Relaxed surfaces of Zn3N2 (Ia-3)

Miller indices refer to the conventional cell with roughly a = 9.7 Å. A slab's termination, or an adsorbate's site, needn't be the most stable one. Unless it was free, the lattice is the bulk crystal's, which may come from another functional.

A (111) slab with O added as an adsorbate (48 N, 1 O and 72 Zn atoms), relaxed in HSE06+D4 with the first 68 atoms held:
121
Lattice="13.7409 0 0 6.8705 11.9 0 0 0 21.4797" pbc="T T F"
Zn 8.545 2.949 5.912
Zn 5.152 3.025 5.912
Zn 6.915 5.926 5.912
Zn 17.022 5.853 6.195
Zn 10.299 6.132 6.195
Zn 13.902 11.815 6.195
Zn 15.53 3.292 6.338
Zn 13.857 6.012 6.319
Zn 8.827 8.704 6.338
Zn 12.019 8.794 6.319
Zn 15.347 8.994 6.319
Zn 16.866 11.803 6.338
N 6.87 3.967 6.361
N 12.058 6.844 6.542
N 15.526 7.021 6.542
N 13.639 9.936 6.542
N 5.319 1.124 6.597
N 8.518 1.107 6.612
Zn 13.418 1.86 6.587
N 3.57 3.97 6.612
N 10.108 4.045 6.597
N 5.184 6.731 6.597
N 8.523 6.823 6.612
Zn 19.162 10.691 6.587
Zn 8.643 11.249 6.587
N 13.742 3.958 6.73
N 10.297 9.92 6.73
N 17.184 9.922 6.73
N 11.827 0.789 6.806
N 1.64 1.263 6.806
N 7.144 9.848 6.806
Zn 3.559 1.593 7.435
Zn 10.582 2.286 7.435
Zn 11.919 4.519 7.363
Zn 6.47 8.021 7.435
Zn 17.609 8.063 7.363
Zn 11.695 11.218 7.363
Zn 6.684 2.078 7.691
Zn 8.599 4.75 7.691
Zn 5.328 5.072 7.691
Zn 15.331 6.858 8.553
Zn 12.014 7.094 8.553
Zn 13.877 9.848 8.553
Zn 14.116 3.855 8.762
Zn 10.021 9.648 8.762
Zn 17.086 10.297 8.762
Zn 12.095 0.693 8.879
Zn 8.767 0.798 8.868
Zn 1.423 1.079 8.879
Zn 3.178 3.908 8.868
Zn 8.666 7.194 8.868
Zn 7.094 10.128 8.879
N 13.506 2.033 9.437
N 12.117 5.025 9.364
N 17.072 7.982 9.364
N 18.968 10.68 9.437
N 12.034 10.794 9.364
N 8.749 11.087 9.437
N 7.105 1.934 9.542
N 3.435 1.983 9.49
N 10.306 1.983 9.49
N 4.992 4.78 9.542
N 8.514 5.187 9.542
N 6.87 7.933 9.49
N 13.741 7.933 9.49
N 15.448 5.073 9.616
N 10.41 7.885 9.616
N 15.364 10.842 9.616
Zn 3.672 0.047 10.084
Zn 5.441 2.88 10.076
Zn 11.865 3.157 10.084
Zn 8.529 3.271 10.075
Zn 6.644 5.749 10.075
Zn 5.075 8.698 10.085
Zn 6.505 0.103 10.199
Zn 10.399 5.582 10.199
Zn 3.707 6.215 10.199
Zn 13.613 6.013 10.407
Zn 15.469 8.783 10.407
Zn 12.142 9.005 10.407
Zn 13.932 1.881 11.287
Zn 8.404 10.793 11.286
Zn 18.887 11.129 11.285
Zn 10.047 1.673 11.506
Zn 3.296 2.364 11.505
Zn 7.27 7.863 11.505
Zn 15.772 4.671 11.626
Zn 9.9 7.805 11.627
Zn 15.552 11.325 11.626
N 0 0 12.03
N 5.22 2.701 12.137
N 8.792 3.17 12.137
N 6.6 6.029 12.137
N 6.85 0.003 12.224
N 10.314 5.93 12.224
N 3.449 5.966 12.224
Zn 7.188 2.106 12.324
Zn 5.1 4.623 12.325
Zn 8.324 5.171 12.324
N 3.276 0.013 12.419
N 12.092 2.829 12.421
N 15.297 2.851 12.389
N 13.86 5.914 12.415
N 11.935 8.84 12.415
N 15.431 9.045 12.415
N 5.245 9.056 12.419
N 8.562 9.127 12.389
N 17.365 11.823 12.391
Zn 5.071 0.69 12.629
Zn 10.609 4.046 12.63
Zn 12.15 6.861 12.637
Zn 15.466 7.091 12.638
Zn 4.933 7.164 12.629
Zn 13.609 9.849 12.637
Zn 13.575 4.034 12.791
Zn 17.201 9.74 12.789
Zn 10.449 10.026 12.789
Zn 1.799 1.04 13.182
Zn 11.942 1.037 13.186
Zn 6.872 9.824 13.181
O 6.871 11.899 13.578

A (111) slab with S added as an adsorbate (48 N, 1 S and 72 Zn atoms), relaxed in HSE06+D4 with the first 68 atoms held:
121
Lattice="13.7409 0 0 6.8705 11.9 0 0 0 21.4797" pbc="T T F"
Zn 8.545 2.949 5.912
Zn 5.152 3.025 5.912
Zn 6.915 5.926 5.912
Zn 17.022 5.853 6.195
Zn 10.299 6.132 6.195
Zn 13.902 11.815 6.195
Zn 15.53 3.292 6.338
Zn 13.857 6.012 6.319
Zn 8.827 8.704 6.338
Zn 12.019 8.794 6.319
Zn 15.347 8.994 6.319
Zn 16.866 11.803 6.338
N 6.87 3.967 6.361
N 12.058 6.844 6.542
N 15.526 7.021 6.542
N 13.639 9.936 6.542
N 5.319 1.124 6.597
N 8.518 1.107 6.612
Zn 13.418 1.86 6.587
N 3.57 3.97 6.612
N 10.108 4.045 6.597
N 5.184 6.731 6.597
N 8.523 6.823 6.612
Zn 19.162 10.691 6.587
Zn 8.643 11.249 6.587
N 13.742 3.958 6.73
N 10.297 9.92 6.73
N 17.184 9.922 6.73
N 11.827 0.789 6.806
N 1.64 1.263 6.806
N 7.144 9.848 6.806
Zn 3.559 1.593 7.435
Zn 10.582 2.286 7.435
Zn 11.919 4.519 7.363
Zn 6.47 8.021 7.435
Zn 17.609 8.063 7.363
Zn 11.695 11.218 7.363
Zn 6.684 2.078 7.691
Zn 8.599 4.75 7.691
Zn 5.328 5.072 7.691
Zn 15.331 6.858 8.553
Zn 12.014 7.094 8.553
Zn 13.877 9.848 8.553
Zn 14.116 3.855 8.762
Zn 10.021 9.648 8.762
Zn 17.086 10.297 8.762
Zn 12.095 0.693 8.879
Zn 8.767 0.798 8.868
Zn 1.423 1.079 8.879
Zn 3.178 3.908 8.868
Zn 8.666 7.194 8.868
Zn 7.094 10.128 8.879
N 13.506 2.033 9.437
N 12.117 5.025 9.364
N 17.072 7.982 9.364
N 18.968 10.68 9.437
N 12.034 10.794 9.364
N 8.749 11.087 9.437
N 7.105 1.934 9.542
N 3.435 1.983 9.49
N 10.306 1.983 9.49
N 4.992 4.78 9.542
N 8.514 5.187 9.542
N 6.87 7.933 9.49
N 13.741 7.933 9.49
N 15.448 5.073 9.616
N 10.41 7.885 9.616
N 15.364 10.842 9.616
Zn 3.665 0.038 10.111
Zn 5.45 2.883 10.07
Zn 11.875 3.155 10.111
Zn 8.52 3.278 10.069
Zn 6.642 5.74 10.069
Zn 5.071 8.708 10.111
Zn 6.504 0.102 10.195
Zn 10.401 5.581 10.195
Zn 3.707 6.217 10.195
Zn 13.61 6.015 10.405
Zn 15.468 8.78 10.405
Zn 12.145 9.006 10.405
Zn 13.94 1.848 11.304
Zn 8.37 10.802 11.304
Zn 18.912 11.15 11.304
Zn 10.004 1.659 11.458
Zn 3.305 2.408 11.457
Zn 7.302 7.835 11.458
Zn 15.768 4.687 11.621
Zn 9.914 7.801 11.62
Zn 15.541 11.313 11.62
N 0 0 12.114
N 5.221 2.705 12.133
N 8.788 3.169 12.133
N 6.602 6.026 12.133
N 6.854 0.004 12.222
N 10.312 5.934 12.223
N 3.447 5.964 12.223
Zn 7.188 2.106 12.325
Zn 5.101 4.623 12.325
Zn 8.323 5.171 12.325
N 3.297 0.01 12.381
N 12.084 2.85 12.382
N 15.314 2.87 12.364
N 13.862 5.915 12.414
N 11.933 8.838 12.414
N 5.232 9.04 12.381
N 15.43 9.048 12.414
N 8.569 9.103 12.365
N 17.34 11.828 12.365
Zn 5.08 0.693 12.61
Zn 10.601 4.053 12.611
Zn 12.152 6.859 12.638
Zn 15.467 7.096 12.638
Zn 4.93 7.155 12.611
Zn 13.605 9.848 12.638
Zn 13.577 4.033 12.779
Zn 17.203 9.743 12.779
Zn 10.444 10.026 12.778
Zn 1.967 1.148 13.239
Zn 11.764 1.129 13.243
Zn 6.882 9.623 13.243
S 0.002 0.001 13.901

A (111) slab (64 N and 96 Zn atoms), relaxed in r2SCAN:
160
Lattice="13.7409 0 0 6.8705 11.9 0 0 0 24.2845" pbc="T T F"
Zn 5.173 3.012 7.235
Zn 8.546 2.974 7.235
Zn 6.892 5.914 7.235
Zn 17.029 5.864 7.397
Zn 10.305 6.12 7.397
Zn 13.889 11.816 7.397
Zn 13.85 5.997 7.481
Zn 12.01 8.807 7.481
Zn 15.364 8.996 7.481
Zn 15.555 3.287 7.632
Zn 8.81 8.685 7.632
Zn 16.858 11.828 7.632
N 6.87 3.967 7.74
N 12.06 6.851 7.687
N 15.518 7.019 7.687
N 13.644 9.93 7.687
Zn 13.432 1.866 7.85
Zn 19.15 10.7 7.85
Zn 8.641 11.235 7.85
N 5.329 1.116 7.882
N 8.484 1.115 7.885
N 3.594 3.995 7.885
N 10.11 4.057 7.882
N 5.173 6.727 7.882
N 8.534 6.79 7.885
N 13.758 3.954 7.973
N 10.286 9.909 7.973
N 17.179 9.938 7.973
N 11.842 0.797 8.098
N 1.64 1.246 8.098
N 7.13 9.857 8.098
Zn 11.936 4.527 8.604
Zn 17.593 8.073 8.604
Zn 11.694 11.2 8.604
Zn 3.548 1.539 8.706
Zn 10.634 2.303 8.706
Zn 6.429 8.058 8.706
Zn 6.74 2.009 8.989
Zn 8.631 4.832 8.989
Zn 5.241 5.058 8.989
Zn 15.297 6.838 9.684
Zn 12.014 7.134 9.684
Zn 13.912 9.828 9.684
Zn 14.106 3.848 10.034
Zn 10.02 9.66 10.034
Zn 17.097 10.292 10.034
Zn 8.823 0.755 10.123
Zn 3.113 3.881 10.123
Zn 8.675 7.263 10.123
Zn 12.17 0.715 10.185
Zn 1.405 1.003 10.185
Zn 7.037 10.182 10.185
N 12.127 5.021 10.574
N 13.741 7.933 10.596
N 17.07 7.991 10.574
N 12.026 10.787 10.574
N 3.469 1.98 10.728
N 10.292 2.014 10.728
N 6.851 7.906 10.728
N 13.574 2.051 10.775
N 15.473 5.115 10.801
N 10.434 7.843 10.801
N 18.918 10.73 10.775
N 15.316 10.843 10.801
N 8.73 11.019 10.775
N 7.094 1.907 10.895
N 4.975 4.803 10.895
N 8.542 5.19 10.895
Zn 5.327 2.786 11.173
Zn 8.665 3.22 11.173
Zn 6.62 5.894 11.173
Zn 11.901 3.202 11.44
Zn 18.758 8.705 11.44
Zn 10.564 11.892 11.44
Zn 10.501 5.692 11.477
Zn 17.302 6.248 11.477
Zn 13.42 11.86 11.477
Zn 13.542 6.083 11.599
Zn 15.443 8.686 11.599
Zn 12.238 9.031 11.599
Zn 13.94 1.85 12.686
Zn 8.373 10.803 12.686
Zn 18.91 11.147 12.686
Zn 10.18 1.685 12.808
Zn 3.24 2.242 12.808
Zn 15.581 4.731 12.845
Zn 10.047 7.941 12.845
Zn 7.192 7.973 12.808
Zn 15.594 11.128 12.845
Zn 7.121 2.04 13.111
Zn 5.076 4.713 13.111
Zn 8.414 5.147 13.111
N 5.199 2.743 13.39
N 8.766 3.131 13.39
N 6.647 6.026 13.39
N 3.307 0.09 13.483
N 12.009 2.819 13.483
N 13.907 5.882 13.509
N 11.882 8.815 13.509
N 5.295 8.991 13.483
N 15.434 9.103 13.509
N 6.89 0.028 13.556
N 3.449 5.919 13.556
N 10.272 5.953 13.556
N 0 0 13.689
N 15.355 2.912 13.711
N 8.585 9.046 13.711
N 17.282 11.842 13.711
Zn 12.336 6.93 14.099
Zn 15.312 7.218 14.099
Zn 13.575 9.652 14.099
Zn 5.066 0.67 14.161
Zn 10.628 4.052 14.161
Zn 4.918 7.178 14.161
Zn 13.376 4.086 14.251
Zn 17.256 9.541 14.251
Zn 10.591 10.173 14.251
Zn 1.727 0.799 14.601
Zn 12.185 1.096 14.601
Zn 6.699 10.005 14.601
Zn 8.5 2.875 15.296
Zn 5.11 3.101 15.296
Zn 7.001 5.924 15.296
Zn 16.848 5.63 15.578
Zn 10.193 6.394 15.578
Zn 14.182 11.775 15.578
Zn 15.546 3.406 15.681
Zn 8.917 8.634 15.681
Zn 16.759 11.76 15.681
N 12.101 6.687 16.186
N 15.64 7.136 16.186
N 13.482 9.976 16.186
N 13.724 3.98 16.312
N 10.325 9.925 16.312
N 17.173 9.896 16.312
N 5.207 1.143 16.399
N 8.568 1.206 16.403
N 3.631 3.877 16.403
N 10.147 3.938 16.399
Zn 14.05 6.068 16.435
N 5.257 6.819 16.399
N 8.412 6.817 16.403
Zn 11.971 8.598 16.435
Zn 15.202 9.134 16.435
N 6.87 3.967 16.544
N 11.963 0.914 16.598
N 1.681 1.082 16.598
N 6.967 9.904 16.598
Zn 11.927 4.647 16.653
Zn 17.494 8.005 16.653
Zn 11.802 11.148 16.653
Zn 13.632 1.937 16.803
Zn 18.989 10.838 16.803
Zn 8.602 11.026 16.803
Zn 3.436 1.813 16.888
Zn 10.453 2.069 16.888
Zn 6.723 8.018 16.888
Zn 6.849 2.019 17.049
Zn 8.568 4.922 17.049
Zn 5.195 4.96 17.049

A (100) slab (48 N and 72 Zn atoms), relaxed in r2SCAN:
120
Lattice="9.7163 0 0 0 9.7163 0 0 0 30.4897" pbc="T T F"
Zn 6.257 1.289 7.672
Zn 3.459 3.569 7.672
Zn 3.498 6.134 7.801
Zn 6.219 8.44 7.801
N 7.562 0.015 7.933
N 2.154 4.843 7.933
N 4.858 2.429 8
N 4.858 7.287 8.181
Zn 1.339 6.101 9.33
Zn 8.377 8.473 9.33
Zn 3.869 1.406 9.398
Zn 5.847 3.452 9.398
Zn 8.371 1.198 9.54
Zn 1.346 3.661 9.54
Zn 5.817 6.242 9.623
Zn 3.899 8.332 9.623
N 2.387 2.268 10.343
N 7.329 2.59 10.343
N 0.142 4.94 10.45
N 2.47 7.253 10.381
N 7.246 7.322 10.381
N 9.575 9.634 10.45
N 4.773 0.081 10.563
N 4.943 4.777 10.563
Zn 8.285 5.97 11.276
Zn 1.431 8.604 11.276
Zn 6.307 1.214 11.365
Zn 0.926 1.419 11.407
Zn 8.79 3.439 11.407
Zn 3.409 3.644 11.365
Zn 3.824 6.264 11.553
Zn 5.892 8.31 11.553
Zn 3.642 0.958 12.001
Zn 6.074 3.9 12.001
Zn 1.178 5.87 11.968
Zn 8.539 8.704 11.968
N 4.858 2.429 12.66
N 0 7.287 12.682
N 2.649 4.867 12.829
N 7.529 4.876 12.844
N 2.187 9.698 12.844
N 7.067 9.708 12.829
N 0 2.429 12.917
N 4.858 7.287 12.969
Zn 8.527 0.995 13.777
Zn 1.189 3.863 13.777
Zn 6.066 5.877 13.779
Zn 3.651 8.698 13.779
Zn 5.826 1.422 14.07
Zn 3.89 3.436 14.07
Zn 8.734 6.276 14.058
Zn 0.982 8.298 14.058
Zn 1.416 1.215 14.239
Zn 8.3 3.643 14.239
Zn 3.423 6.052 14.305
Zn 6.293 8.523 14.305
N 0 0 15.245
N 4.858 0 15.245
N 7.289 2.234 15.227
N 2.428 2.624 15.227
N 0 4.858 15.245
N 4.858 4.858 15.245
N 7.289 7.092 15.263
N 2.428 7.482 15.263
Zn 3.423 1.193 16.185
Zn 6.293 3.665 16.185
Zn 1.416 6.073 16.25
Zn 8.3 8.501 16.25
Zn 8.734 1.418 16.432
Zn 0.982 3.44 16.432
Zn 5.826 6.281 16.42
Zn 3.89 8.294 16.42
Zn 6.066 1.019 16.711
Zn 3.651 3.839 16.711
Zn 8.527 5.853 16.712
Zn 1.189 8.721 16.712
N 4.858 2.429 17.521
N 7.529 0.018 17.646
N 2.187 4.84 17.646
N 0 7.287 17.573
N 2.649 0.009 17.661
N 7.067 4.849 17.661
N 0 2.429 17.808
N 4.858 7.287 17.83
Zn 1.178 1.012 18.522
Zn 8.539 3.846 18.522
Zn 3.642 5.816 18.488
Zn 6.074 8.758 18.488
Zn 3.824 1.406 18.937
Zn 5.892 3.452 18.937
Zn 6.307 6.072 19.125
Zn 0.926 6.277 19.083
Zn 8.79 8.297 19.083
Zn 3.409 8.503 19.125
Zn 8.285 1.112 19.214
Zn 1.431 3.746 19.214
N 4.773 4.94 19.927
N 4.943 9.635 19.927
N 0.142 0.082 20.04
N 9.575 4.776 20.04
N 2.47 2.394 20.108
N 7.246 2.464 20.108
N 2.387 7.126 20.147
N 7.329 7.448 20.147
Zn 5.817 1.384 20.866
Zn 3.899 3.474 20.866
Zn 8.371 6.056 20.95
Zn 1.346 8.519 20.95
Zn 3.869 6.264 21.092
Zn 5.847 8.31 21.092
Zn 1.339 1.243 21.16
Zn 8.377 3.615 21.16
N 4.858 2.429 22.308
N 4.858 7.287 22.49
N 7.562 4.873 22.556
N 2.154 9.701 22.556
Zn 3.498 1.276 22.689
Zn 6.219 3.582 22.689
Zn 6.257 6.148 22.818
Zn 3.459 8.427 22.818

A (201) slab (80 N and 120 Zn atoms), relaxed in r2SCAN:
200
Lattice="9.7163 0 0 0 21.7263 0 0 0 25.4365" pbc="T T F"
N 4.876 7.553 6.988
N 4.84 18.416 6.988
N 7.213 1.908 7.253
Zn 5.969 3.269 7.304
N 2.504 12.771 7.253
Zn 3.747 14.132 7.304
Zn 6.173 8.771 7.371
Zn 3.544 19.634 7.371
Zn 8.511 0.53 7.926
Zn 1.205 11.393 7.926
Zn 5.683 6.177 8.002
Zn 4.033 17.04 8.002
Zn 3.395 8.035 8.063
Zn 6.321 18.899 8.063
Zn 6.026 0.68 8.201
Zn 3.69 11.543 8.201
N 4.891 4.308 8.415
Zn 1.156 5.615 8.404
N 2.539 9.856 8.434
N 4.826 15.172 8.415
Zn 8.56 16.478 8.404
N 7.177 20.719 8.434
N 9.704 4.243 8.522
N 7.406 9.601 8.466
N 0.012 15.106 8.522
N 2.31 20.464 8.466
Zn 8.216 3.025 8.556
Zn 1.501 13.888 8.556
Zn 4.041 2.648 9.073
Zn 5.675 13.511 9.073
N 0.038 1.149 9.28
Zn 1.1 2.806 9.255
N 2.354 6.729 9.307
Zn 8.118 7.967 9.265
Zn 1.069 9.147 9.306
N 9.678 12.012 9.28
Zn 8.617 13.669 9.255
N 7.362 17.592 9.307
Zn 1.598 18.83 9.265
Zn 8.647 20.01 9.306
N 7.156 6.286 9.425
N 2.56 17.149 9.425
Zn 5.881 10.019 9.647
Zn 3.835 20.882 9.647
N 4.786 0.951 9.662
Zn 3.435 5.1 9.71
N 4.93 11.814 9.662
Zn 6.281 15.963 9.71
Zn 8.355 10.725 9.788
Zn 1.361 21.588 9.788
Zn 8.695 5.166 10.028
Zn 1.021 16.029 10.028
Zn 6.112 4.563 10.151
Zn 3.604 15.426 10.151
Zn 3.356 9.992 10.39
Zn 6.361 20.855 10.39
N 2.639 3.226 10.455
N 7.489 3.19 10.542
N 2.227 14.053 10.542
N 7.077 14.089 10.455
N 9.601 8.526 10.573
N 0.115 19.389 10.573
N 4.82 8.736 10.774
N 4.897 19.599 10.774
Zn 0.946 6.848 10.852
Zn 6.217 7.207 10.913
Zn 8.77 17.711 10.852
Zn 3.5 18.07 10.913
Zn 8.774 1.421 10.964
Zn 6.096 1.877 11.019
Zn 0.942 12.284 10.964
Zn 3.62 12.74 11.019
Zn 3.631 7.237 11.34
Zn 6.085 18.1 11.34
Zn 3.424 1.467 11.372
N 4.764 5.5 11.368
Zn 6.292 12.331 11.372
N 4.952 16.363 11.368
N 7.317 10.682 11.587
N 2.399 21.545 11.587
N 7.336 0.176 11.78
Zn 1.195 3.64 11.836
N 0.012 5.338 11.79
N 2.38 11.039 11.78
Zn 8.521 14.503 11.836
N 9.704 16.201 11.79
Zn 1.376 9.315 12.138
Zn 8.341 20.178 12.138
Zn 3.858 3.988 12.243
Zn 8.46 8.979 12.223
Zn 5.858 14.852 12.243
Zn 1.257 19.842 12.223
Zn 8.301 3.677 12.348
Zn 5.811 9.494 12.348
Zn 1.416 14.541 12.348
Zn 3.906 20.357 12.348
N 0 2.173 12.718
N 4.858 2.173 12.718
N 2.236 7.604 12.718
N 7.086 7.604 12.718
N 0 13.036 12.718
N 4.858 13.036 12.718
N 2.63 18.467 12.718
N 7.48 18.467 12.718
Zn 1.416 0.668 13.088
Zn 5.811 5.714 13.089
Zn 8.301 11.531 13.088
Zn 3.906 16.577 13.089
Zn 5.858 0.357 13.193
Zn 8.46 6.23 13.214
Zn 3.858 11.22 13.193
Zn 1.257 17.093 13.214
Zn 1.376 5.894 13.298
Zn 8.341 16.757 13.298
Zn 8.521 0.705 13.601
N 0.012 9.871 13.647
Zn 1.195 11.568 13.601
N 9.704 20.734 13.647
N 2.38 4.169 13.656
N 7.336 15.033 13.656
N 7.317 4.527 13.85
N 2.399 15.39 13.85
Zn 6.292 2.878 14.064
Zn 3.631 7.972 14.097
N 4.764 9.709 14.068
Zn 3.424 13.741 14.064
Zn 6.085 18.835 14.097
N 4.952 20.572 14.068
Zn 3.62 2.469 14.418
Zn 6.096 13.332 14.418
Zn 0.942 2.925 14.472
Zn 6.217 8.002 14.524
Zn 8.774 13.788 14.472
Zn 3.5 18.865 14.524
Zn 0.946 8.361 14.585
Zn 8.77 19.224 14.585
N 4.82 6.472 14.663
N 4.897 17.335 14.663
N 2.227 1.155 14.895
N 9.601 6.683 14.864
N 7.489 12.018 14.895
N 0.115 17.546 14.864
N 7.077 1.119 14.981
Zn 3.356 5.216 15.046
N 2.639 11.982 14.981
Zn 6.361 16.08 15.046
Zn 6.112 10.645 15.286
Zn 3.604 21.508 15.286
Zn 8.695 10.043 15.409
Zn 1.021 20.906 15.409
Zn 8.355 4.483 15.649
Zn 1.361 15.346 15.649
Zn 3.435 10.109 15.726
Zn 6.281 20.972 15.726
N 4.93 3.394 15.774
Zn 5.881 5.189 15.79
N 4.786 14.257 15.774
Zn 3.835 16.052 15.79
N 7.156 8.922 16.011
N 2.56 19.785 16.011
Zn 1.069 6.062 16.131
N 2.354 8.479 16.13
Zn 8.647 16.925 16.131
N 7.362 19.342 16.13
Zn 8.617 1.539 16.182
N 9.678 3.197 16.156
Zn 8.118 7.242 16.172
Zn 1.1 12.402 16.182
N 0.038 14.06 16.156
Zn 1.598 18.105 16.172
Zn 5.675 1.697 16.364
Zn 4.041 12.561 16.364
N 0.012 0.102 16.915
Zn 1.501 1.32 16.88
N 9.704 10.965 16.915
Zn 8.216 12.183 16.88
N 4.826 0.037 17.022
N 2.539 5.352 17.003
N 7.406 5.608 16.971
Zn 1.156 9.594 17.033
N 4.891 10.9 17.022
N 7.177 16.216 17.003
N 2.31 16.471 16.971
Zn 8.56 20.457 17.033
Zn 3.69 3.665 17.236
Zn 6.026 14.528 17.236
Zn 3.395 7.173 17.373
Zn 5.683 9.032 17.434
Zn 6.321 18.036 17.373
Zn 4.033 19.895 17.434
Zn 1.205 3.815 17.511
Zn 8.511 14.679 17.511
Zn 3.747 1.076 18.132
Zn 6.173 6.438 18.066
Zn 5.969 11.94 18.132
Zn 3.544 17.301 18.066
N 2.504 2.437 18.184
N 7.213 13.3 18.184
N 4.876 7.655 18.448
N 4.84 18.518 18.448
